Relaxed structures from a DFT study of Cl at the Σ3 (111)[1-10] symmetric tilt grain boundary in fcc Rh

They can include metastable forms and reference structures, such as a clean host or a free molecule. Learned potentials proposed many of the starting structures, and made any amorphous part.

A slab (1 Cl and 144 Rh atoms, net moment 3.5 μB), relaxed in r2SCAN with the first 12 atoms held:
145
Lattice="8.0623 4.6548 0 -8.0623 4.6548 0 0 0 37.06" pbc="T T F"
Rh -0.671 1.163 19.633
Rh -4.702 3.491 19.633
Rh -2.015 3.491 19.633
Rh 0.672 3.491 19.633
Rh 3.36 3.491 19.633
Rh 6.047 3.491 19.633
Rh -6.046 5.818 19.633
Rh -3.359 5.818 19.633
Rh -0.671 5.818 19.633
Rh 2.016 5.818 19.633
Rh 4.704 5.818 19.633
Rh 0.672 8.146 19.633
Rh -0.674 1.16 6.509
Rh -4.705 3.487 6.509
Rh -2.018 3.487 6.509
Rh 0.669 3.487 6.509
Rh 3.357 3.487 6.509
Rh -6.049 5.814 6.509
Rh -3.362 5.814 6.509
Rh -0.674 5.814 6.509
Rh 2.013 5.814 6.509
Rh 4.701 5.814 6.509
Rh -2.018 8.142 6.509
Rh 0.669 8.142 6.509
Rh -2.015 1.937 8.662
Rh 0.672 1.937 8.662
Rh -6.047 4.264 8.662
Rh -3.359 4.264 8.662
Rh -0.672 4.264 8.662
Rh 2.016 4.264 8.662
Rh 4.703 4.264 8.662
Rh -4.703 6.592 8.662
Rh -2.015 6.592 8.662
Rh 0.672 6.592 8.662
Rh 3.36 6.592 8.662
Rh -0.672 8.919 8.662
Rh -3.36 2.712 10.84
Rh -0.672 2.712 10.84
Rh 2.015 2.712 10.84
Rh -7.391 5.04 10.84
Rh -4.704 5.04 10.84
Rh -2.016 5.04 10.84
Rh 0.671 5.04 10.84
Rh 3.359 5.04 10.84
Rh 6.046 5.04 10.84
Rh -3.36 7.367 10.84
Rh -0.672 7.367 10.84
Rh 2.015 7.367 10.84
Rh -0.673 1.161 13.046
Rh -4.704 3.488 13.046
Rh -2.017 3.489 13.046
Rh 0.671 3.489 13.046
Rh 3.359 3.489 13.046
Rh -6.048 5.816 13.046
Rh -3.36 5.816 13.046
Rh -0.673 5.816 13.046
Rh 2.015 5.816 13.046
Rh 4.702 5.816 13.046
Rh -2.017 8.143 13.046
Rh 0.671 8.143 13.046
Rh -2.016 1.938 15.242
Rh 0.671 1.937 15.243
Rh -6.047 4.265 15.243
Rh -3.36 4.265 15.242
Rh -0.672 4.265 15.242
Rh 2.015 4.265 15.242
Rh 4.703 4.265 15.243
Rh -4.703 6.592 15.242
Rh -2.016 6.592 15.243
Rh 0.671 6.592 15.242
Rh 3.359 6.593 15.242
Rh -0.672 8.92 15.243
Rh -3.359 2.714 17.432
Rh -0.671 2.714 17.432
Rh 2.015 2.714 17.432
Rh -7.39 5.042 17.431
Rh -4.703 5.041 17.432
Rh -2.015 5.042 17.431
Rh 0.672 5.042 17.431
Rh 3.36 5.042 17.431
Rh 6.047 5.041 17.431
Rh -3.36 7.369 17.431
Rh -0.672 7.369 17.431
Rh 2.016 7.369 17.432
Rh 0.671 0.388 21.834
Rh -3.36 2.716 21.833
Rh -0.673 2.717 21.837
Rh 2.015 2.717 21.837
Rh 4.703 2.716 21.833
Rh -4.703 5.042 21.837
Rh -2.016 5.043 21.834
Rh 0.671 5.043 21.833
Rh 3.359 5.043 21.834
Rh 6.045 5.043 21.837
Rh -0.673 7.37 21.837
Rh 2.016 7.37 21.837
Rh -2.016 1.938 24.023
Rh 0.669 1.938 24.024
Rh 3.354 1.938 24.023
Rh -6.051 4.268 24.024
Rh -3.363 4.266 24.023
Rh -0.673 4.267 24.023
Rh 2.011 4.266 24.023
Rh 4.701 4.266 24.023
Rh 7.389 4.268 24.024
Rh -2.019 6.596 24.023
Rh 0.669 6.597 24.023
Rh 3.357 6.596 24.023
Rh -0.682 1.166 26.231
Rh 2.015 1.166 26.231
Rh -4.708 3.49 26.236
Rh -2.023 3.493 26.224
Rh 0.667 3.491 26.236
Rh 3.356 3.493 26.224
Rh 6.041 3.49 26.236
Rh -3.361 5.818 26.224
Rh -0.678 5.815 26.224
Rh 2.011 5.815 26.223
Rh 4.695 5.819 26.224
Rh 0.667 8.14 26.231
Rh 0.666 0.387 28.387
Rh -3.36 2.713 28.399
Rh -0.668 2.711 28.418
Rh 2.002 2.71 28.419
Rh 4.694 2.713 28.399
Rh -4.717 5.037 28.419
Rh -2.021 5.042 28.402
Rh 0.667 5.047 28.399
Rh 3.354 5.043 28.402
Rh 6.05 5.037 28.419
Rh -0.678 7.379 28.419
Rh 2.011 7.379 28.418
Rh -2.05 1.954 30.547
Rh 3.379 1.954 30.547
Rh 0.664 6.561 30.547
Rh 0.663 1.961 30.606
Rh -6.035 4.253 30.606
Rh -3.358 4.267 30.554
Rh -0.686 4.273 30.554
Rh 2.014 4.272 30.554
Rh 4.686 4.268 30.555
Rh 7.363 4.254 30.603
Rh -2.026 6.583 30.555
Rh 3.355 6.583 30.554
Cl 0.667 0.388 32.474

A slab (1 Cl and 143 Rh atoms, net moment 5.6 μB), relaxed in r2SCAN with the first 12 atoms held:
144
Lattice="8.0623 4.6548 0 -8.0623 4.6548 0 0 0 37.06" pbc="T T F"
Rh -0.671 1.163 19.633
Rh -4.702 3.491 19.633
Rh -2.015 3.491 19.633
Rh 0.672 3.491 19.633
Rh 3.36 3.491 19.633
Rh 6.047 3.491 19.633
Rh -6.046 5.818 19.633
Rh -3.359 5.818 19.633
Rh -0.671 5.818 19.633
Rh 2.016 5.818 19.633
Rh 4.704 5.818 19.633
Rh 0.672 8.146 19.633
Cl -1.778 6.729 4.631
Rh -0.673 1.161 6.514
Rh 2.009 1.166 6.545
Rh -4.703 3.481 6.545
Rh -2.025 3.457 6.542
Rh 0.665 3.474 6.52
Rh 3.327 3.497 6.542
Rh 6.014 3.493 6.49
Rh -0.685 5.787 6.49
Rh 2.014 5.816 6.514
Rh 4.686 5.818 6.521
Rh 0.697 8.158 6.533
Rh -3.364 4.298 8.636
Rh -4.677 6.572 8.636
Rh -2.025 1.938 8.673
Rh 0.67 1.942 8.671
Rh 4.706 4.245 8.653
Rh -6.047 4.265 8.67
Rh -0.688 4.277 8.654
Rh 2.011 4.257 8.673
Rh -2.041 6.578 8.654
Rh 0.655 6.59 8.659
Rh 3.362 6.588 8.671
Rh -0.682 8.907 8.659
Rh 0.674 0.391 10.848
Rh -0.676 2.706 10.848
Rh 4.7 2.714 10.836
Rh -4.703 5.041 10.837
Rh -2.017 5.038 10.836
Rh 0.668 5.042 10.836
Rh 3.351 5.041 10.848
Rh 6.046 5.037 10.836
Rh 2.02 7.368 10.848
Rh -3.361 2.709 10.851
Rh 2.011 2.715 10.85
Rh -0.667 7.371 10.85
Rh -0.676 1.161 13.049
Rh -4.706 3.49 13.047
Rh -2.018 3.493 13.05
Rh 0.674 3.487 13.038
Rh 3.361 3.486 13.05
Rh -6.048 5.814 13.047
Rh -3.359 5.817 13.041
Rh -0.676 5.815 13.049
Rh 2.013 5.814 13.049
Rh 4.702 5.82 13.038
Rh -2.02 8.141 13.049
Rh 0.663 8.139 13.043
Rh -2.017 1.938 15.245
Rh 0.671 1.938 15.243
Rh -6.05 4.264 15.242
Rh -3.361 4.265 15.244
Rh -0.672 4.263 15.241
Rh 2.014 4.264 15.245
Rh 4.701 4.267 15.241
Rh 7.389 4.265 15.242
Rh -4.705 6.591 15.244
Rh -2.018 6.592 15.245
Rh 0.671 6.592 15.242
Rh 3.359 6.593 15.243
Rh -3.36 2.714 17.431
Rh -0.672 2.715 17.431
Rh 2.015 2.714 17.431
Rh -7.391 5.041 17.43
Rh -4.703 5.042 17.432
Rh -2.017 5.042 17.433
Rh 0.671 5.042 17.43
Rh 3.359 5.041 17.431
Rh 6.046 5.041 17.43
Rh -3.359 7.368 17.433
Rh -0.673 7.369 17.433
Rh 2.015 7.369 17.431
Rh 0.672 0.388 21.835
Rh -3.359 2.715 21.836
Rh -0.672 2.714 21.835
Rh 2.015 2.715 21.835
Rh 4.703 2.715 21.835
Rh -4.703 5.042 21.835
Rh -2.016 5.042 21.835
Rh 0.672 5.042 21.834
Rh 3.359 5.043 21.835
Rh 6.046 5.042 21.834
Rh -0.672 7.37 21.836
Rh 2.016 7.37 21.835
Rh -2.017 1.939 24.023
Rh 0.671 1.939 24.023
Rh 3.358 1.939 24.023
Rh -6.048 4.266 24.024
Rh -3.36 4.266 24.023
Rh -0.673 4.266 24.023
Rh 2.015 4.266 24.023
Rh 4.702 4.266 24.023
Rh 7.39 4.266 24.023
Rh -2.017 6.593 24.023
Rh 0.671 6.593 24.023
Rh 3.358 6.593 24.023
Rh -0.674 1.162 26.229
Rh 2.013 1.162 26.229
Rh -4.705 3.49 26.229
Rh -2.018 3.49 26.229
Rh 0.67 3.49 26.229
Rh 3.357 3.49 26.229
Rh 6.044 3.49 26.229
Rh -3.362 5.817 26.229
Rh -0.674 5.817 26.229
Rh 2.013 5.817 26.229
Rh 4.701 5.817 26.229
Rh 0.669 8.144 26.229
Rh 0.67 0.387 28.408
Rh -3.361 2.714 28.408
Rh -0.673 2.714 28.408
Rh 2.014 2.714 28.408
Rh 4.702 2.714 28.408
Rh -4.705 5.042 28.408
Rh -2.017 5.042 28.408
Rh 0.67 5.042 28.408
Rh 3.358 5.042 28.408
Rh 6.045 5.042 28.408
Rh -0.673 7.369 28.408
Rh 2.014 7.369 28.408
Rh -2.02 1.937 30.561
Rh 0.668 1.937 30.561
Rh 3.356 1.937 30.561
Rh -6.051 4.265 30.561
Rh -3.363 4.265 30.561
Rh -0.676 4.265 30.561
Rh 2.012 4.265 30.561
Rh 4.699 4.264 30.561
Rh 7.387 4.265 30.561
Rh -2.019 6.592 30.561
Rh 0.668 6.592 30.561
Rh 3.355 6.592 30.561

A slab (1 Cl and 143 Rh atoms, net moment 5.3 μB), relaxed in r2SCAN with the first 12 atoms held:
144
Lattice="8.0623 4.6548 0 -8.0623 4.6548 0 0 0 37.06" pbc="T T F"
Rh -0.671 1.163 19.633
Rh -4.702 3.491 19.633
Rh -2.015 3.491 19.633
Rh 0.672 3.491 19.633
Rh 3.36 3.491 19.633
Rh 6.047 3.491 19.633
Rh -6.046 5.818 19.633
Rh -3.359 5.818 19.633
Rh -0.671 5.818 19.633
Rh 2.016 5.818 19.633
Rh 4.704 5.818 19.633
Rh 0.672 8.146 19.633
Cl -0.675 3.922 4.617
Rh -0.676 1.126 6.531
Rh -4.716 3.497 6.522
Rh -2.04 3.513 6.492
Rh 0.689 3.51 6.491
Rh 3.365 3.496 6.521
Rh 6.034 3.488 6.545
Rh -6.051 5.812 6.515
Rh -3.384 5.834 6.542
Rh 2.034 5.836 6.543
Rh 4.7 5.811 6.514
Rh 0.678 8.14 6.545
Rh -1.987 6.577 8.637
Rh 0.639 6.577 8.637
Rh -2.011 1.949 8.659
Rh 0.663 1.948 8.661
Rh 3.363 1.942 8.673
Rh -6.044 4.261 8.672
Rh -3.342 4.269 8.653
Rh -0.674 4.292 8.654
Rh 1.994 4.269 8.652
Rh 4.694 4.262 8.673
Rh 3.352 6.596 8.673
Rh -0.674 8.917 8.669
Rh -3.359 2.714 10.835
Rh 2.011 2.714 10.835
Rh -7.39 5.034 10.848
Rh -4.71 5.046 10.848
Rh -2.019 5.042 10.836
Rh 0.672 5.041 10.836
Rh 3.362 5.047 10.849
Rh 6.042 5.034 10.847
Rh -0.674 7.367 10.837
Rh -0.674 2.706 10.85
Rh 4.697 2.713 10.85
Rh 2.017 7.369 10.851
Rh -0.674 1.169 13.042
Rh 2.014 1.163 13.049
Rh -4.708 3.485 13.038
Rh -2.017 3.491 13.049
Rh 0.669 3.491 13.049
Rh 3.36 3.485 13.038
Rh -3.358 5.814 13.05
Rh -0.674 5.814 13.042
Rh 2.009 5.814 13.05
Rh 4.7 5.818 13.049
Rh -2.016 8.143 13.047
Rh 0.668 8.143 13.047
Rh -2.017 1.939 15.242
Rh 0.672 1.938 15.242
Rh 3.359 1.938 15.245
Rh -6.048 4.265 15.243
Rh -3.362 4.265 15.241
Rh -0.673 4.266 15.245
Rh 2.017 4.265 15.241
Rh 4.702 4.265 15.243
Rh 7.389 4.268 15.242
Rh -2.016 6.594 15.244
Rh 0.67 6.594 15.244
Rh 3.358 6.593 15.245
Rh 0.671 0.388 17.43
Rh -3.36 2.715 17.43
Rh -0.672 2.715 17.433
Rh 2.015 2.715 17.43
Rh 4.703 2.715 17.431
Rh -4.703 5.042 17.432
Rh -2.015 5.042 17.433
Rh 0.671 5.042 17.433
Rh 3.359 5.042 17.431
Rh 6.046 5.043 17.43
Rh -0.672 7.369 17.432
Rh 2.015 7.37 17.432
Rh 0.672 0.387 21.835
Rh -3.36 2.715 21.834
Rh -0.672 2.715 21.836
Rh 2.015 2.715 21.834
Rh 4.703 2.715 21.835
Rh -4.704 5.042 21.835
Rh -2.016 5.042 21.835
Rh 0.672 5.042 21.835
Rh 3.359 5.042 21.835
Rh 6.046 5.042 21.835
Rh -0.672 7.37 21.834
Rh 2.016 7.37 21.836
Rh -2.017 1.939 24.023
Rh 0.671 1.939 24.023
Rh 3.358 1.939 24.023
Rh -6.048 4.266 24.023
Rh -3.36 4.266 24.023
Rh -0.673 4.266 24.023
Rh 2.014 4.266 24.023
Rh 4.702 4.266 24.023
Rh 7.39 4.266 24.023
Rh -2.016 6.593 24.023
Rh 0.671 6.594 24.023
Rh 3.358 6.593 24.023
Rh -0.674 1.162 26.229
Rh 2.013 1.162 26.229
Rh -4.705 3.49 26.229
Rh -2.018 3.49 26.229
Rh 0.67 3.49 26.229
Rh 3.357 3.49 26.229
Rh 6.044 3.49 26.229
Rh -3.362 5.817 26.229
Rh -0.674 5.817 26.229
Rh 2.013 5.817 26.229
Rh 4.701 5.817 26.229
Rh 0.669 8.144 26.229
Rh 0.67 0.387 28.408
Rh -3.361 2.714 28.408
Rh -0.673 2.714 28.408
Rh 2.014 2.714 28.408
Rh 4.702 2.714 28.408
Rh -4.705 5.042 28.408
Rh -2.017 5.042 28.408
Rh 0.67 5.042 28.408
Rh 3.358 5.042 28.408
Rh 6.045 5.042 28.408
Rh -0.673 7.369 28.408
Rh 2.014 7.369 28.408
Rh -2.02 1.937 30.561
Rh 0.668 1.937 30.56
Rh 3.356 1.937 30.56
Rh -6.051 4.265 30.56
Rh -3.363 4.265 30.56
Rh -0.676 4.265 30.56
Rh 2.011 4.265 30.56
Rh 4.699 4.265 30.56
Rh 7.387 4.265 30.561
Rh -2.019 6.592 30.56
Rh 0.668 6.592 30.56
Rh 3.356 6.592 30.56
